Relaxed crystal structures

Lu3GaO6 (R-3), relaxed in r2SCAN:
{"group": "R-3", "cell": {"a": 9.154, "c": 10.545}, "sites": [["Lu", "18f", 0.042, 0.2674, 0.2037], ["Ga", "3a", 0, 0, 0], ["Ga", "3b", 0, 0, 0.5], ["O", "18f", 0.0279, 0.1843, 0.8841], ["O", "18f", 0.0268, 0.2033, 0.4024]]}
